Relaxed surfaces of Nb4O5 (I4/m)

Miller indices refer to the conventional cell with roughly a = 6.8 Å, c = 4.3 Å. A slab's termination, or an adsorbate's site, needn't be the most stable one. Unless it was free, the lattice is the bulk crystal's, which may come from another functional.

A (130) slab (20 Nb and 25 O atoms), relaxed in r2SCAN with the first 9 atoms held:
45
Lattice="4.2684 0 0 2.1342 10.7733 0 0 0 23.7143" pbc="T T F"
O 2.134 2.037 11.699
O 4.268 4.467 11.739
Nb 2.134 8.674 11.737
Nb 4.268 10.653 11.802
Nb 4.268 2.275 11.912
O 2.134 6.464 11.857
O 4.268 0.118 12.015
Nb 2.134 4.254 11.977
O 4.268 8.461 11.975
O 4.268 4.172 6.516
O 2.134 6.254 7.273
O 2.134 2.039 7.355
O 4.268 0.08 7.63
Nb 4.268 2.386 7.619
Nb 4.268 6.099 7.555
O 4.268 8.402 7.619
Nb 2.134 4.189 7.661
Nb 4.268 10.332 7.833
Nb 4.268 4.226 9.622
Nb 2.134 6.178 9.56
O 2.134 8.297 9.602
O 2.134 0.495 9.67
O 4.268 2.08 9.676
O 4.268 6.453 9.662
O 2.134 3.962 9.762
Nb 4.268 8.605 9.754
Nb 2.134 10.741 9.773
Nb 2.134 2.187 13.941
O 2.134 0.074 14.038
O 4.268 1.659 14.045
Nb 4.268 4.323 13.961
O 2.134 8.966 13.953
O 2.134 4.631 14.112
O 4.268 6.475 14.052
Nb 4.268 8.702 14.093
Nb 2.134 6.75 14.155
Nb 4.268 2.596 15.882
O 2.134 2.075 16.084
O 4.268 4.526 16.095
Nb 2.134 8.739 16.054
Nb 4.268 10.542 16.096
Nb 4.268 6.829 16.159
O 4.268 0.115 16.359
O 2.134 6.674 16.441
O 4.268 8.756 17.198

A (001) slab (20 Nb and 25 O atoms), relaxed in r2SCAN with the first 9 atoms held:
45
Lattice="6.8137 0 0 0 6.8137 0 0 0 23.3169" pbc="T T F"
O 1.857 0.743 11.658
Nb 3.992 1.272 11.658
O 6.07 1.857 11.658
Nb 1.272 2.822 11.658
O 3.407 3.407 11.658
Nb 5.541 3.992 11.658
O 0.743 4.957 11.658
Nb 2.822 5.541 11.658
O 4.957 6.07 11.658
O 1.987 0.766 7.224
O 6.048 1.987 7.224
O 3.407 3.407 7.249
O 0.766 4.827 7.224
O 4.827 6.048 7.224
Nb 4.054 1.206 7.539
Nb 1.206 2.76 7.539
Nb 5.607 4.054 7.539
Nb 2.76 5.607 7.539
O 0 0 9.416
Nb 2.084 0.595 9.44
Nb 6.219 2.084 9.44
Nb 0.595 4.73 9.44
Nb 4.73 6.219 9.44
O 4.14 1.587 9.577
O 1.587 2.674 9.577
O 5.227 4.14 9.577
O 2.674 5.227 9.577
O 4.14 1.587 13.74
O 1.587 2.674 13.74
O 5.227 4.14 13.74
O 2.674 5.227 13.74
O 0 0 13.901
Nb 2.084 0.595 13.877
Nb 6.219 2.084 13.877
Nb 0.595 4.73 13.877
Nb 4.73 6.219 13.877
Nb 4.054 1.206 15.778
Nb 1.206 2.76 15.778
Nb 5.607 4.054 15.778
Nb 2.76 5.607 15.778
O 1.987 0.766 16.093
O 6.048 1.987 16.093
O 3.407 3.407 16.068
O 0.766 4.827 16.093
O 4.827 6.048 16.093

A (110) slab (24 Nb and 30 O atoms), relaxed in r2SCAN with the first 20 atoms held:
54
Lattice="5.2695 0 0 1.812 7.8054 0 0 0 29.2339" pbc="T T F"
O 0 0 12.208
O 3.541 3.903 12.208
O 2.724 1.207 12.996
O 6.265 5.109 12.996
Nb 1.782 3.124 13.304
Nb 5.323 7.027 13.304
O 5.125 2.27 14.047
O 3.397 6.173 14.047
Nb 1.002 0.444 14.131
Nb 4.542 4.346 14.131
Nb 3.403 1.508 15.103
Nb 1.675 5.41 15.103
O 2.821 3.584 15.187
O 6.361 7.486 15.187
Nb 0.894 2.73 15.93
Nb 4.435 6.633 15.93
O 1.681 0.745 16.238
O 5.222 4.647 16.238
O 4.405 1.951 17.026
O 2.676 5.854 17.026
O 4.479 2.6 7.167
Nb 3.085 1.814 8.072
O 5.263 7.539 8.077
Nb 6.564 5.807 8.19
O 1.819 3.537 8.325
O 0.987 0.931 8.995
Nb 3.427 6.666 8.989
Nb 5.191 2.746 9.101
O 4.455 4.795 9.058
Nb 6.355 7.649 10.111
O 3.354 1.669 10.2
Nb 2.928 3.767 10.204
O 1.763 5.545 10.259
Nb 1.55 0.696 11.036
Nb 5.145 4.691 11.097
O 1.082 2.877 11.178
O 4.66 6.786 11.297
O 1.557 2.971 17.937
Nb 6.342 5.066 18.137
O 5.135 6.88 18.056
Nb 2.855 1.255 18.198
O 1.051 0.282 19.033
O 4.454 4.211 18.974
Nb 3.289 5.989 19.03
Nb 5.132 2.108 19.123
Nb 6.296 7.011 20.133
O 3.418 1.02 20.239
Nb 2.79 3.091 20.245
O 1.762 4.962 20.176
O 4.399 6.219 20.909
Nb 4.923 3.949 21.044
Nb 1.32 0.137 21.162
O 0.954 2.218 21.157
O 1.738 7.156 22.067
